Relaxed surfaces of ZrNb5C6 (C2/m)

Miller indices refer to the conventional cell with roughly a = 5.6 Å, b = 9.6 Å, c = 5.6 Å, beta = 109.6°. A slab's termination, or an adsorbate's site, needn't be the most stable one. Unless it was free, the lattice is the bulk crystal's, which may come from another functional.

A (10-1) slab (24 C, 20 Nb and 4 Zr atoms), relaxed in r2SCAN:
48
Lattice="6.3876 0 0 0 9.5797 0 0 0 21.8214" pbc="T T F"
C 0.004 0 7.512
C 3.187 0 7.496
C 3.226 3.163 7.509
C 6.356 3.158 7.51
Zr 1.596 4.79 7.523
C 3.226 6.416 7.509
C 6.356 6.421 7.51
Nb 1.594 1.578 7.686
Nb 4.798 1.59 7.694
Nb 4.783 4.79 7.664
Nb 1.594 8.002 7.686
Nb 4.798 7.99 7.694
C 1.574 1.608 9.741
C 4.814 1.618 9.739
C 1.6 4.79 9.72
C 4.781 4.79 9.69
C 1.574 7.971 9.741
C 4.814 7.961 9.739
Nb 0.009 0 9.843
Nb 0.034 3.212 9.842
Nb 3.154 3.212 9.836
Nb 0.034 6.367 9.842
Nb 3.154 6.367 9.836
Zr 3.192 0 9.857
Nb 1.56 1.577 11.979
Nb 4.827 1.577 11.986
Nb 1.585 4.79 11.979
Zr 4.79 4.79 11.965
Nb 1.56 8.002 11.979
Nb 4.827 8.002 11.986
C 3.201 0 12.131
C 6.382 0 12.101
C 0.02 3.181 12.08
C 3.167 3.172 12.083
C 0.02 6.398 12.08
C 3.167 6.408 12.083
Nb 0.001 3.212 14.135
Nb 3.184 3.2 14.128
Nb 0.001 6.368 14.135
Nb 3.184 6.379 14.128
Nb 3.199 0 14.157
Zr 6.386 0 14.298
C 1.626 1.631 14.312
C 4.756 1.626 14.312
C 1.59 4.79 14.309
C 4.794 4.79 14.325
C 1.626 7.948 14.312
C 4.756 7.953 14.312

A (10-1) slab with CO added as an adsorbate (25 C, 20 Nb, 1 O and 4 Zr atoms), relaxed in r2SCAN with the first 24 atoms held:
50
Lattice="6.3876 0 0 0 9.5797 0 0 0 21.8214" pbc="T T F"
C 3.187 0 6.246
C 0.004 0 6.262
C 3.226 3.163 6.259
C 6.356 3.158 6.26
Zr 1.596 4.79 6.273
C 3.226 6.416 6.259
C 6.356 6.421 6.26
Nb 1.594 1.578 6.436
Nb 4.798 1.59 6.444
Nb 4.783 4.79 6.414
Nb 1.594 8.002 6.436
Nb 4.798 7.99 6.444
C 4.781 4.79 8.44
C 1.574 1.608 8.491
C 4.814 1.618 8.489
C 1.6 4.79 8.47
C 1.574 7.971 8.491
C 4.814 7.961 8.489
Nb 0.009 0 8.593
Zr 3.192 0 8.607
Nb 0.034 3.212 8.592
Nb 3.154 3.212 8.586
Nb 0.034 6.367 8.592
Nb 3.154 6.367 8.586
Zr 4.8 4.77 10.731
Nb 1.556 7.997 10.721
Nb 4.834 8.002 10.727
Nb 1.543 1.6 10.751
Nb 4.854 1.608 10.763
C 0.017 3.179 10.774
C 3.169 3.168 10.841
Nb 1.56 4.749 10.754
C 0.021 6.392 10.838
C 3.165 6.4 10.832
C 3.204 -0.001 10.881
C 6.384 0.001 10.858
Nb 3.184 3.196 12.885
Nb 0.001 6.382 12.89
Nb 3.186 6.375 12.874
Nb 3.199 9.566 12.904
Nb 0 3.211 12.971
C 1.639 1.617 13.059
C 4.741 1.609 13.055
C 1.603 4.8 13.057
C 4.78 4.8 13.081
C 1.625 7.945 13.061
C 4.757 7.95 13.063
Zr 0 9.569 13.054
C 6.385 3.181 15.194
O 0.003 3.144 16.33

A (10-1) slab with CO added as an adsorbate (25 C, 20 Nb, 1 O and 4 Zr atoms), relaxed in r2SCAN with the first 24 atoms held:
50
Lattice="6.3876 0 0 0 9.5797 0 0 0 21.8214" pbc="T T F"
C 3.187 0 6.246
C 0.004 0 6.262
C 3.226 3.163 6.259
C 6.356 3.158 6.26
Zr 1.596 4.79 6.273
C 3.226 6.416 6.259
C 6.356 6.421 6.26
Nb 1.594 1.578 6.436
Nb 4.798 1.59 6.444
Nb 4.783 4.79 6.414
Nb 1.594 8.002 6.436
Nb 4.798 7.99 6.444
C 4.781 4.79 8.44
C 1.574 1.608 8.491
C 4.814 1.618 8.489
C 1.6 4.79 8.47
C 1.574 7.971 8.491
C 4.814 7.961 8.489
Nb 0.009 0 8.593
Zr 3.192 0 8.607
Nb 0.034 3.212 8.592
Nb 3.154 3.212 8.586
Nb 0.034 6.367 8.592
Nb 3.154 6.367 8.586
Nb 4.814 7.995 10.623
Nb 1.567 1.563 10.723
Nb 4.821 1.56 10.738
Nb 1.595 4.805 10.722
Zr 4.794 4.799 10.721
C 0.022 3.176 10.825
C 3.171 3.172 10.827
C 0.023 6.402 10.839
C 3.176 6.41 10.836
Nb 1.575 8.007 10.762
C 3.199 0.002 10.89
C 6.374 9.572 10.857
Nb 3.134 0.09 12.929
Nb 3.199 3.21 12.873
Nb 6.383 3.201 12.881
Nb 0.077 6.303 12.906
Nb 3.142 6.311 12.894
Zr 0.015 0.024 13.052
C 1.626 1.603 13.071
C 4.755 1.63 13.068
C 1.602 4.812 13.063
C 4.797 4.79 13.094
C 1.638 7.946 13.092
C 4.755 7.931 13.713
C 4.674 7.86 15.023
O 4.605 7.8 16.193

A (10-1) slab with CO added as an adsorbate (25 C, 20 Nb, 1 O and 4 Zr atoms), relaxed in r2SCAN with the first 24 atoms held:
50
Lattice="6.3876 0 0 0 9.5797 0 0 0 21.8214" pbc="T T F"
C 3.187 0 6.246
C 0.004 0 6.262
C 3.226 3.163 6.259
C 6.356 3.158 6.26
Zr 1.596 4.79 6.273
C 3.226 6.416 6.259
C 6.356 6.421 6.26
Nb 1.594 1.578 6.436
Nb 4.798 1.59 6.444
Nb 4.783 4.79 6.414
Nb 1.594 8.002 6.436
Nb 4.798 7.99 6.444
C 4.781 4.79 8.44
C 1.574 1.608 8.491
C 4.814 1.618 8.489
C 1.6 4.79 8.47
C 1.574 7.971 8.491
C 4.814 7.961 8.489
Nb 0.009 0 8.593
Zr 3.192 0 8.607
Nb 0.034 3.212 8.592
Nb 3.154 3.212 8.586
Nb 0.034 6.367 8.592
Nb 3.154 6.367 8.586
Nb 1.544 1.563 10.744
Nb 4.846 1.561 10.75
Nb 1.577 4.79 10.728
Zr 4.793 4.79 10.714
Nb 1.544 8.017 10.744
C 6.382 0 10.825
C 0.022 3.181 10.839
C 3.167 3.171 10.834
C 0.021 6.399 10.838
C 3.167 6.409 10.834
Nb 4.846 8.019 10.75
C 3.202 0 10.886
Nb 3.197 0 12.911
Nb 0.004 3.216 12.893
Nb 3.184 3.205 12.875
Nb 0.004 6.363 12.893
Nb 3.184 6.376 12.875
Zr 0 -0.001 13.114
C 1.629 1.635 13.061
C 4.752 1.631 13.063
C 1.593 4.79 13.061
C 4.793 4.79 13.078
C 1.63 7.944 13.061
C 4.752 7.949 13.062
C 6.382 9.543 15.53
O 6.372 9.517 16.661

A (131) slab with CO added as an adsorbate (25 C, 20 Nb, 1 O and 4 Zr atoms), relaxed in r2SCAN with the first 24 atoms held:
50
Lattice="7.1412 0 0 2.8573 8.5681 0 0 0 21.8415" pbc="T T F"
C 2.856 8.526 6.249
C 2.901 1.418 6.286
Zr 0.715 2.146 6.279
C 5.667 2.874 6.284
C 8.575 4.329 6.254
C 4.282 5.712 6.291
C 7.139 7.144 6.261
Nb 4.983 0.709 6.445
Nb 3.586 3.59 6.434
Nb 6.424 5.017 6.443
Nb 4.996 7.834 6.448
Nb 2.148 6.425 6.453
C 4.994 0.745 8.492
C 7.851 2.142 8.488
C 3.584 3.569 8.46
C 6.416 4.98 8.486
C 2.17 6.421 8.5
C 4.976 7.859 8.506
Nb 0.026 0.041 8.588
Nb 2.786 1.442 8.594
Nb 5.781 2.839 8.6
Nb 8.549 4.242 8.602
Nb 4.267 5.727 8.609
Zr 7.149 7.143 8.612
Nb 2.169 6.459 10.614
Nb 5.073 0.668 10.748
Nb 0.699 2.094 10.733
Zr 3.563 3.588 10.734
C 2.869 1.404 10.843
C 5.743 2.845 10.828
Nb 6.461 5.02 10.751
Nb 4.939 7.849 10.751
C 8.541 4.284 10.86
C 4.293 5.73 10.879
C 7.137 7.145 10.891
C 2.868 8.563 10.868
Nb 2.9 1.459 12.888
Nb 5.699 2.852 12.881
Nb 8.52 4.206 12.914
Nb 4.401 5.637 12.934
Nb 7.074 7.194 12.934
Zr 0.039 0.045 13.071
C 4.97 0.715 13.071
C 0.731 2.187 13.102
C 3.579 3.569 13.097
C 6.435 5.005 13.078
C 5.074 7.824 13.078
C 2.16 6.364 13.791
C 2.128 6.259 15.099
O 2.095 6.168 16.269

A (131) slab with CO added as an adsorbate (25 C, 20 Nb, 1 O and 4 Zr atoms), relaxed in r2SCAN with the first 24 atoms held:
50
Lattice="7.1412 0 0 2.8573 8.5681 0 0 0 21.8415" pbc="T T F"
C 2.856 8.526 6.249
C 2.901 1.418 6.286
Zr 0.715 2.146 6.279
C 5.667 2.874 6.284
C 8.575 4.329 6.254
C 4.282 5.712 6.291
C 7.139 7.144 6.261
Nb 4.983 0.709 6.445
Nb 3.586 3.59 6.434
Nb 6.424 5.017 6.443
Nb 4.996 7.834 6.448
Nb 2.148 6.425 6.453
C 4.994 0.745 8.492
C 7.851 2.142 8.488
C 3.584 3.569 8.46
C 6.416 4.98 8.486
C 2.17 6.421 8.5
C 4.976 7.859 8.506
Nb 0.026 0.041 8.588
Nb 2.786 1.442 8.594
Nb 5.781 2.839 8.6
Nb 8.549 4.242 8.602
Nb 4.267 5.727 8.609
Zr 7.149 7.143 8.612
Zr 3.585 3.556 10.742
Nb 6.436 4.935 10.742
Nb 2.165 6.467 10.732
Nb 4.93 7.876 10.737
Nb 5.096 0.74 10.767
Nb 7.809 2.11 10.773
C 5.735 2.852 10.773
C 8.552 4.288 10.847
C 2.862 1.396 10.856
C 4.302 5.729 10.862
C 7.133 7.137 10.884
C 2.865 8.567 10.864
Nb 2.858 1.427 12.898
Nb 1.446 4.291 12.889
Nb 4.286 5.705 12.899
Nb 7.128 7.114 12.904
C 4.95 0.701 13.045
Nb 5.727 2.876 12.976
C 0.742 2.176 13.095
C 3.557 3.575 13.079
C 6.442 5.011 13.052
C 2.143 6.382 13.093
C 5.046 7.832 13.06
Zr 2.861 8.552 13.066
C 5.707 2.851 15.192
O 5.707 2.824 16.329

A (131) slab with CO added as an adsorbate (25 C, 20 Nb, 1 O and 4 Zr atoms), relaxed in r2SCAN with the first 24 atoms held:
50
Lattice="7.1412 0 0 2.8573 8.5681 0 0 0 21.8415" pbc="T T F"
C 2.856 8.526 6.249
C 2.901 1.418 6.286
Zr 0.715 2.146 6.279
C 5.667 2.874 6.284
C 8.575 4.329 6.254
C 4.282 5.712 6.291
C 7.139 7.144 6.261
Nb 4.983 0.709 6.445
Nb 3.586 3.59 6.434
Nb 6.424 5.017 6.443
Nb 4.996 7.834 6.448
Nb 2.148 6.425 6.453
C 4.994 0.745 8.492
C 7.851 2.142 8.488
C 3.584 3.569 8.46
C 6.416 4.98 8.486
C 2.17 6.421 8.5
C 4.976 7.859 8.506
Nb 0.026 0.041 8.588
Nb 2.786 1.442 8.594
Nb 5.781 2.839 8.6
Nb 8.549 4.242 8.602
Nb 4.267 5.727 8.609
Zr 7.149 7.143 8.612
Zr 3.566 3.563 10.724
Nb 6.453 4.989 10.728
Nb 2.184 6.488 10.743
Nb 4.914 7.876 10.747
Nb 5.094 0.681 10.754
Nb 7.823 2.073 10.758
C 5.743 2.851 10.844
C 8.545 4.287 10.841
C 2.864 8.566 10.831
C 2.865 1.394 10.856
C 4.306 5.726 10.863
C 7.132 7.138 10.887
Nb 2.884 1.435 12.897
Nb 5.722 2.878 12.896
Nb 8.567 4.284 12.883
Nb 4.297 5.681 12.901
Nb 7.126 7.113 12.909
C 4.955 0.723 13.06
C 7.867 2.189 13.088
C 3.581 3.563 13.081
C 6.434 4.994 13.058
C 2.138 6.368 13.086
C 5.056 7.829 13.062
Zr 2.862 8.558 13.12
C 0.003 0 15.522
O 0 0.001 16.654

A (131) slab (24 C, 20 Nb and 4 Zr atoms), relaxed in r2SCAN with the first 24 atoms held:
48
Lattice="7.1412 0 0 2.8573 8.5681 0 0 0 21.8415" pbc="T T F"
C 2.856 8.526 6.249
C 2.901 1.418 6.286
Zr 0.715 2.146 6.279
C 5.667 2.874 6.284
C 8.575 4.329 6.254
C 4.282 5.712 6.291
C 7.139 7.144 6.261
Nb 4.983 0.709 6.445
Nb 3.586 3.59 6.434
Nb 6.424 5.017 6.443
Nb 4.996 7.834 6.448
Nb 2.148 6.425 6.453
C 4.994 0.745 8.492
C 7.851 2.142 8.488
C 3.584 3.569 8.46
C 6.416 4.98 8.486
C 2.17 6.421 8.5
C 4.976 7.859 8.506
Nb 0.026 0.041 8.588
Nb 2.786 1.442 8.594
Nb 5.781 2.839 8.6
Nb 8.549 4.242 8.602
Nb 4.267 5.727 8.609
Zr 7.149 7.143 8.612
Nb 5.081 0.687 10.747
Nb 7.83 2.092 10.749
Zr 3.566 3.564 10.726
Nb 6.455 4.987 10.728
Nb 2.172 6.469 10.733
Nb 4.926 7.872 10.741
C 5.742 2.851 10.842
C 8.547 4.287 10.845
C 2.866 1.395 10.855
C 4.304 5.727 10.861
C 7.131 7.138 10.887
C 2.863 8.566 10.861
Nb 2.877 1.434 12.898
Nb 5.722 2.873 12.895
Nb 8.567 4.284 12.888
Nb 4.294 5.687 12.9
Nb 7.13 7.115 12.91
C 4.96 0.722 13.057
C 7.863 2.182 13.094
C 3.579 3.563 13.079
C 6.433 4.995 13.055
C 2.14 6.377 13.094
C 5.05 7.832 13.058
Zr 2.86 8.56 13.067

A (10-1) slab with H added as an adsorbate (24 C, 1 H, 20 Nb and 4 Zr atoms), relaxed in r2SCAN with the first 24 atoms held:
49
Lattice="6.3876 0 0 0 9.5797 0 0 0 21.8214" pbc="T T F"
C 3.187 0 6.246
C 0.004 0 6.262
C 3.226 3.163 6.259
C 6.356 3.158 6.26
Zr 1.596 4.79 6.273
C 3.226 6.416 6.259
C 6.356 6.421 6.26
Nb 1.594 1.578 6.436
Nb 4.798 1.59 6.444
Nb 4.783 4.79 6.414
Nb 1.594 8.002 6.436
Nb 4.798 7.99 6.444
C 4.781 4.79 8.44
C 1.574 1.608 8.491
C 4.814 1.618 8.489
C 1.6 4.79 8.47
C 1.574 7.971 8.491
C 4.814 7.961 8.489
Nb 0.009 0 8.593
Zr 3.192 0 8.607
Nb 0.034 3.212 8.592
Nb 3.154 3.212 8.586
Nb 0.034 6.367 8.592
Nb 3.154 6.367 8.586
Nb 1.563 1.583 10.722
Nb 4.826 1.58 10.726
Nb 1.587 4.79 10.726
Zr 4.79 4.79 10.732
Nb 1.563 7.997 10.723
Nb 4.826 7.999 10.727
C 6.384 0 10.842
C 0.022 3.181 10.818
C 3.166 3.169 10.824
C 0.022 6.399 10.818
C 3.167 6.411 10.825
C 3.201 0 10.878
Nb 3.204 0 12.906
Nb 0.045 3.16 12.864
Nb 3.151 3.157 12.856
Nb 0.044 6.42 12.864
Nb 3.152 6.423 12.857
Zr 6.379 0.001 13.042
C 1.622 1.636 13.075
C 4.756 1.624 13.067
C 1.593 4.79 13.069
C 1.623 7.944 13.077
C 4.756 7.957 13.066
C 4.794 4.792 13.2
H 4.851 4.772 14.313

A (10-1) slab with Cl added as an adsorbate (24 C, 1 Cl, 20 Nb and 4 Zr atoms), relaxed in r2SCAN with the first 24 atoms held:
49
Lattice="6.3876 0 0 0 9.5797 0 0 0 21.8214" pbc="T T F"
C 3.187 0 6.246
C 0.004 0 6.262
C 3.226 3.163 6.259
C 6.356 3.158 6.26
Zr 1.596 4.79 6.273
C 3.226 6.416 6.259
C 6.356 6.421 6.26
Nb 1.594 1.578 6.436
Nb 4.798 1.59 6.444
Nb 4.783 4.79 6.414
Nb 1.594 8.002 6.436
Nb 4.798 7.99 6.444
C 4.781 4.79 8.44
C 1.574 1.608 8.491
C 4.814 1.618 8.489
C 1.6 4.79 8.47
C 1.574 7.971 8.491
C 4.814 7.961 8.489
Nb 0.009 0 8.593
Zr 3.192 0 8.607
Nb 0.034 3.212 8.592
Nb 3.154 3.212 8.586
Nb 0.034 6.367 8.592
Nb 3.154 6.367 8.586
Nb 1.577 4.79 10.731
Zr 4.789 4.79 10.715
Nb 1.529 1.548 10.752
Nb 4.862 1.544 10.759
C 0.019 3.182 10.838
C 3.164 3.174 10.831
C 0.019 6.398 10.838
C 3.164 6.406 10.831
Nb 1.528 8.032 10.752
Nb 4.862 8.036 10.76
C 3.202 0 10.883
C 6.384 0 10.881
Nb 0.001 3.213 12.894
Nb 3.183 3.197 12.874
Nb 0.001 6.367 12.894
Nb 3.183 6.382 12.874
Nb 3.198 9.579 12.914
C 1.628 1.633 13.036
C 4.75 1.626 13.032
C 1.594 4.79 13.047
C 1.628 7.946 13.036
C 4.75 7.953 13.032
C 4.79 4.79 13.069
Zr 0.001 -0.001 13.361
Cl 0.008 0.002 15.781

A (10-1) slab with Cl added as an adsorbate (24 C, 1 Cl, 20 Nb and 4 Zr atoms), relaxed in r2SCAN with the first 24 atoms held:
49
Lattice="6.3876 0 0 0 9.5797 0 0 0 21.8214" pbc="T T F"
C 3.187 0 6.246
C 0.004 0 6.262
C 3.226 3.163 6.259
C 6.356 3.158 6.26
Zr 1.596 4.79 6.273
C 3.226 6.416 6.259
C 6.356 6.421 6.26
Nb 1.594 1.578 6.436
Nb 4.798 1.59 6.444
Nb 4.783 4.79 6.414
Nb 1.594 8.002 6.436
Nb 4.798 7.99 6.444
C 4.781 4.79 8.44
C 1.574 1.608 8.491
C 4.814 1.618 8.489
C 1.6 4.79 8.47
C 1.574 7.971 8.491
C 4.814 7.961 8.489
Nb 0.009 0 8.593
Zr 3.192 0 8.607
Nb 0.034 3.212 8.592
Nb 3.154 3.212 8.586
Nb 0.034 6.367 8.592
Nb 3.154 6.367 8.586
Nb 1.6 4.79 10.728
Zr 4.788 4.79 10.712
Nb 1.596 1.555 10.755
Nb 4.79 1.551 10.762
C 0.024 3.176 10.831
C 3.169 3.173 10.842
C 0.024 6.404 10.83
C 3.169 6.406 10.842
Nb 1.596 8.025 10.755
Nb 4.789 8.03 10.762
C 3.201 0 10.89
C 6.383 0 10.868
Nb 0.005 3.214 12.879
Nb 3.189 3.207 12.892
Nb 0.005 6.365 12.879
Nb 3.189 6.371 12.892
C 1.617 1.645 13.031
C 4.769 1.639 13.035
C 1.618 7.934 13.032
C 4.768 7.941 13.036
Zr 0.001 0 13.082
Nb 3.199 0.001 13.091
C 1.594 4.79 13.053
C 4.797 4.79 13.073
Cl 3.162 0.024 15.54

A (131) slab with H added as an adsorbate (24 C, 1 H, 20 Nb and 4 Zr atoms), relaxed in r2SCAN with the first 24 atoms held:
49
Lattice="7.1412 0 0 2.8573 8.5681 0 0 0 21.8415" pbc="T T F"
C 2.856 8.526 6.249
C 2.901 1.418 6.286
Zr 0.715 2.146 6.279
C 5.667 2.874 6.284
C 8.575 4.329 6.254
C 4.282 5.712 6.291
C 7.139 7.144 6.261
Nb 4.983 0.709 6.445
Nb 3.586 3.59 6.434
Nb 6.424 5.017 6.443
Nb 4.996 7.834 6.448
Nb 2.148 6.425 6.453
C 4.994 0.745 8.492
C 7.851 2.142 8.488
C 3.584 3.569 8.46
C 6.416 4.98 8.486
C 2.17 6.421 8.5
C 4.976 7.859 8.506
Nb 0.026 0.041 8.588
Nb 2.786 1.442 8.594
Nb 5.781 2.839 8.6
Nb 8.549 4.242 8.602
Nb 4.267 5.727 8.609
Zr 7.149 7.143 8.612
Nb 5.078 0.688 10.733
Nb 7.824 2.096 10.745
Zr 3.569 3.563 10.734
Nb 6.453 4.993 10.721
Nb 2.174 6.47 10.723
Nb 4.925 7.874 10.732
C 2.862 1.391 10.848
C 5.742 2.85 10.826
C 8.545 4.29 10.832
C 4.306 5.731 10.854
C 7.134 7.141 10.877
C 2.863 8.567 10.851
Nb 2.853 1.364 12.879
Nb 5.771 2.85 12.871
Nb 8.522 4.311 12.863
Nb 4.326 5.752 12.88
Nb 7.148 7.123 12.899
C 4.961 0.72 13.062
C 7.852 2.183 13.1
C 6.442 4.999 13.06
C 2.134 6.385 13.096
C 5.048 7.836 13.073
Zr 9.989 8.557 13.058
C 3.577 3.566 13.212
H 3.523 3.554 14.326

A (131) slab with Cl added as an adsorbate (24 C, 1 Cl, 20 Nb and 4 Zr atoms), relaxed in r2SCAN with the first 24 atoms held:
49
Lattice="7.1412 0 0 2.8573 8.5681 0 0 0 21.8415" pbc="T T F"
C 2.856 8.526 6.249
C 2.901 1.418 6.286
Zr 0.715 2.146 6.279
C 5.667 2.874 6.284
C 8.575 4.329 6.254
C 4.282 5.712 6.291
C 7.139 7.144 6.261
Nb 4.983 0.709 6.445
Nb 3.586 3.59 6.434
Nb 6.424 5.017 6.443
Nb 4.996 7.834 6.448
Nb 2.148 6.425 6.453
C 4.994 0.745 8.492
C 7.851 2.142 8.488
C 3.584 3.569 8.46
C 6.416 4.98 8.486
C 2.17 6.421 8.5
C 4.976 7.859 8.506
Nb 0.026 0.041 8.588
Nb 2.786 1.442 8.594
Nb 5.781 2.839 8.6
Nb 8.549 4.242 8.602
Nb 4.267 5.727 8.609
Zr 7.149 7.143 8.612
Zr 3.559 3.563 10.727
Nb 6.462 4.986 10.733
Nb 5.111 0.677 10.769
Nb 7.818 2.055 10.763
C 5.739 2.852 10.841
C 8.545 4.289 10.837
Nb 2.19 6.507 10.75
Nb 4.897 7.885 10.754
C 2.863 1.394 10.851
C 4.307 5.726 10.858
C 7.137 7.138 10.885
C 2.866 8.565 10.893
Nb 2.875 1.431 12.898
Nb 5.718 2.873 12.898
Nb 8.567 4.284 12.882
Nb 4.296 5.689 12.9
Nb 7.13 7.119 12.91
C 4.956 0.721 13.036
C 6.434 4.997 13.039
C 5.051 7.832 13.041
C 7.867 2.188 13.065
C 3.578 3.561 13.068
C 2.134 6.372 13.063
Zr 2.86 8.561 13.377
Cl 0.004 0.001 15.794

A (131) slab with Cl added as an adsorbate (24 C, 1 Cl, 20 Nb and 4 Zr atoms), relaxed in r2SCAN with the first 24 atoms held:
49
Lattice="7.1412 0 0 2.8573 8.5681 0 0 0 21.8415" pbc="T T F"
C 2.856 8.526 6.249
C 2.901 1.418 6.286
Zr 0.715 2.146 6.279
C 5.667 2.874 6.284
C 8.575 4.329 6.254
C 4.282 5.712 6.291
C 7.139 7.144 6.261
Nb 4.983 0.709 6.445
Nb 3.586 3.59 6.434
Nb 6.424 5.017 6.443
Nb 4.996 7.834 6.448
Nb 2.148 6.425 6.453
C 4.994 0.745 8.492
C 7.851 2.142 8.488
C 3.584 3.569 8.46
C 6.416 4.98 8.486
C 2.17 6.421 8.5
C 4.976 7.859 8.506
Nb 0.026 0.041 8.588
Nb 2.786 1.442 8.594
Nb 5.781 2.839 8.6
Nb 8.549 4.242 8.602
Nb 4.267 5.727 8.609
Zr 7.149 7.143 8.612
Zr 3.587 3.555 10.742
Nb 6.434 4.925 10.74
Nb 2.165 6.474 10.736
Nb 4.931 7.877 10.741
Nb 5.098 0.745 10.769
Nb 7.815 2.104 10.768
C 5.738 2.852 10.849
C 8.553 4.288 10.844
C 2.866 1.395 10.851
C 4.3 5.729 10.862
C 7.131 7.138 10.879
C 2.866 8.566 10.867
Nb 2.869 1.428 12.898
Nb 1.437 4.284 12.891
Nb 4.287 5.698 12.905
Nb 7.13 7.115 12.898
C 4.952 0.702 13.016
C 6.436 5.005 13.029
C 0.74 2.18 13.055
Nb 5.724 2.884 13.088
C 3.556 3.572 13.057
C 2.137 6.382 13.085
C 5.048 7.835 13.055
Zr 2.859 8.561 13.088
Cl 5.731 2.793 15.523
